Relaxed structures: P63/mcm Nb5N6(0001) on P63mc MgTe(10-10)

3 cells of Nb5N6(0001) on 2 of MgTe(10-10), with [1-100] along [1-21-3]; the film is strained by +1.1% and −4.7% in the plane and +1.5% along its normal. The learned potential PET-MAD placed the film on the substrate, for up to three pairs of terminations. DFT then relaxed up to 6 Å on each side of the interface, with the rest of the substrate held and the rest of the film rigid, and the same atoms of each slab alone.

The interface (20 Mg, 54 N, 45 Nb and 20 Te atoms), relaxed in r2SCAN+rVV10:
139
Lattice="4.5544 7.4361 0 -4.5544 7.4361 0 0 0 48" pbc="T T F"
Te -0.002 4.424 7.081
Te -0.002 11.861 7.081
Mg 0.001 6.939 7.94
Mg 0.001 14.375 7.94
Mg -2.278 3.749 8.503
Mg 2.276 3.749 8.503
Te -2.275 8.317 8.638
Te 2.28 8.317 8.638
Te -2.277 4.636 11.208
Te 2.277 4.636 11.208
Mg -2.279 7.42 11.299
Mg 2.276 7.42 11.299
Te 0 0.947 12.553
Mg 0 3.738 12.553
Te 0 8.383 12.553
Mg 0 11.174 12.553
Mg 0 0.02 15.182
Te 0 4.665 15.182
Mg 0 7.456 15.182
Te 0 12.101 15.182
Mg -2.277 3.738 16.497
Mg 2.277 3.738 16.497
Te -2.277 8.383 16.497
Te 2.277 8.383 16.497
Te -2.277 4.665 19.126
Te 2.277 4.665 19.126
Mg -2.277 7.456 19.126
Mg 2.277 7.456 19.126
Te -0.002 1.109 20.189
Te -0.029 8.509 20.224
Mg 0.009 3.878 20.588
Mg 0.018 11.344 20.601
Mg -0.147 0.393 22.807
Mg -0.082 7.459 22.759
Te -0.002 12.574 23.232
Te 0.192 4.754 23.34
Te 2.053 9.313 23.27
Te -2.305 8.645 23.889
Mg -1.329 3.546 25.468
Mg 0.083 10.957 25.472
Nb -2.898 6.289 25.714
Nb 1.638 3.437 25.77
Nb 1.695 8.352 25.828
N 1.66 11.836 26.563
N 0.208 9.283 26.705
N 3.152 9.278 26.74
N -1.412 11.711 26.71
N 0.155 4.305 26.753
N -1.414 6.848 26.792
N 1.661 6.76 26.803
N 0.196 14.309 26.765
N -2.924 9.326 26.871
Nb -1.371 5.134 28.101
Nb 1.673 5.17 28.123
Nb 0.092 7.621 28.119
Nb 3.213 7.592 28.142
Nb -1.347 10.079 28.149
Nb 1.671 10.145 28.129
Nb 0.112 12.59 28.084
Nb 0.102 2.672 28.165
Nb -2.88 7.682 28.177
N 0.177 9.293 29.45
N 1.629 11.803 29.421
N 0.158 4.354 29.463
N -1.385 6.8 29.466
N 1.623 6.833 29.469
N -2.914 9.325 29.506
N 3.157 9.289 29.463
N -1.373 11.779 29.458
N 0.168 14.246 29.473
Nb 1.69 3.544 30.748
Nb -2.87 5.995 30.742
Nb 1.69 8.5 30.734
Nb 0.088 1.049 30.779
Nb 0.097 6.004 30.767
Nb 0.11 10.977 30.75
N 0.178 2.702 32.042
N -1.387 5.221 32.033
N 1.616 5.177 32.039
N -2.938 7.655 32.039
N 0.178 7.659 32.042
N 3.167 7.699 32.033
N 1.616 10.134 32.039
N -1.387 10.178 32.033
N 0.178 12.616 32.042
Nb 0.101 4.359 33.378
Nb 1.687 6.832 33.38
Nb -1.379 6.888 33.378
Nb -2.867 9.311 33.38
Nb 0.101 9.317 33.378
Nb 3.175 9.367 33.378
Nb -1.379 11.846 33.378
Nb 1.687 11.79 33.38
Nb 0.101 14.274 33.378
N 0.178 2.7 34.716
N -1.387 5.223 34.725
N 1.615 5.176 34.717
N -2.939 7.655 34.717
N 0.178 7.658 34.716
N 3.168 7.702 34.725
N 1.615 10.133 34.717
N -1.387 10.18 34.725
N 0.178 12.615 34.716
Nb 0.119 1.048 36.018
Nb 1.668 3.528 36.022
Nb -2.887 6.006 36.022
Nb 0.119 6.006 36.018
Nb 1.668 8.485 36.022
Nb 0.119 10.963 36.018
N 0.157 4.333 37.317
N -1.383 6.801 37.307
N 1.629 6.834 37.317
N -2.925 9.313 37.317
N 0.158 9.29 37.317
N 3.171 9.28 37.307
N -1.383 11.759 37.307
N 1.629 11.791 37.317
N 0.158 14.248 37.317
Nb 0.09 2.671 38.648
Nb -1.347 5.124 38.648
Nb 1.673 5.192 38.627
Nb 0.09 7.628 38.648
Nb 3.208 7.603 38.648
Nb -2.882 7.67 38.627
Nb -1.347 10.082 38.648
Nb 1.672 10.149 38.627
Nb 0.09 12.586 38.648
N 0.203 4.33 40.014
N -1.432 6.791 40.009
N 1.651 6.849 40.009
N -2.903 9.328 40.009
N 0.203 9.288 40.014
N 3.123 9.27 40.009
N -1.432 11.749 40.009
N 1.651 11.806 40.009
N 0.203 14.245 40.014
Nb 1.659 3.523 40.929
Nb -2.895 6.002 40.929
Nb 1.659 8.481 40.929

The strained slab of P63/mcm Nb5N6(0001) alone (54 N and 45 Nb atoms), relaxed in r2SCAN+rVV10:
99
Lattice="4.5544 7.4361 0 -4.5544 7.4361 0 0 0 28.8" pbc="T T F"
Nb 1.649 3.544 6.867
Nb -2.905 6.022 6.867
Nb 1.649 8.501 6.867
N 0.193 4.349 7.805
N -1.438 6.808 7.806
N 1.637 6.858 7.801
N -2.918 9.336 7.801
N 0.193 9.307 7.805
N 3.116 9.286 7.806
N -1.438 11.765 7.806
N 1.637 11.815 7.801
N 0.193 14.264 7.805
Nb 0.079 2.679 9.154
Nb -1.348 5.132 9.164
Nb 1.666 5.217 9.176
Nb 0.079 7.636 9.154
Nb 3.206 7.61 9.164
Nb -2.889 7.696 9.176
Nb -1.348 10.089 9.164
Nb 1.666 10.175 9.176
Nb 0.079 12.594 9.154
N 0.164 4.354 10.499
N -1.399 6.832 10.495
N 1.62 6.858 10.508
N -2.934 9.336 10.508
N 0.164 9.311 10.499
N 3.155 9.31 10.495
N -1.399 11.789 10.495
N 1.62 11.815 10.508
N 0.164 14.269 10.499
Nb 0.077 1.069 11.791
Nb 1.687 3.56 11.756
Nb -2.868 6.039 11.756
Nb 0.077 6.027 11.791
Nb 1.687 8.518 11.756
Nb 0.077 10.984 11.791
N 0.169 2.712 13.064
N -1.395 5.232 13.055
N 1.608 5.188 13.061
N -2.946 7.666 13.061
N 0.169 7.67 13.064
N 3.159 7.71 13.055
N 1.608 10.145 13.061
N -1.395 10.189 13.055
N 0.169 12.627 13.064
Nb 0.093 4.37 14.4
Nb 1.679 6.843 14.402
Nb -1.387 6.899 14.4
Nb -2.876 9.322 14.402
Nb 0.093 9.328 14.4
Nb 3.167 9.378 14.4
Nb 1.679 11.801 14.402
Nb -1.387 11.857 14.4
Nb 0.093 14.285 14.4
N 0.17 2.711 15.738
N -1.395 5.234 15.747
N 1.607 5.187 15.739
N -2.948 7.666 15.739
N 0.17 7.669 15.738
N 3.16 7.713 15.747
N 1.607 10.144 15.739
N -1.395 10.191 15.747
N 0.169 12.626 15.738
Nb 0.11 1.059 17.04
Nb 1.659 3.539 17.044
Nb -2.895 6.017 17.044
Nb 0.11 6.017 17.04
Nb 1.659 8.496 17.044
Nb 0.111 10.974 17.04
N 0.149 4.344 18.339
N -1.391 6.812 18.329
N 1.621 6.845 18.339
N -2.933 9.324 18.339
N 0.149 9.301 18.339
N 3.163 9.291 18.329
N -1.391 11.77 18.329
N 1.621 11.802 18.339
N 0.149 14.259 18.339
Nb 1.664 5.203 19.649
Nb -2.89 7.681 19.649
Nb 1.664 10.16 19.649
Nb 0.082 2.682 19.67
Nb -1.355 5.135 19.67
Nb 0.081 7.639 19.67
Nb 3.199 7.614 19.67
Nb -1.355 10.093 19.67
Nb 0.081 12.597 19.67
N 0.195 4.341 21.036
N -1.44 6.802 21.031
N 1.643 6.86 21.031
N -2.912 9.339 21.031
N 0.195 9.299 21.036
N 3.114 9.281 21.031
N -1.44 11.76 21.031
N 1.643 11.817 21.031
N 0.195 14.256 21.036
Nb 1.651 3.535 21.951
Nb -2.904 6.013 21.951
Nb 1.651 8.492 21.951
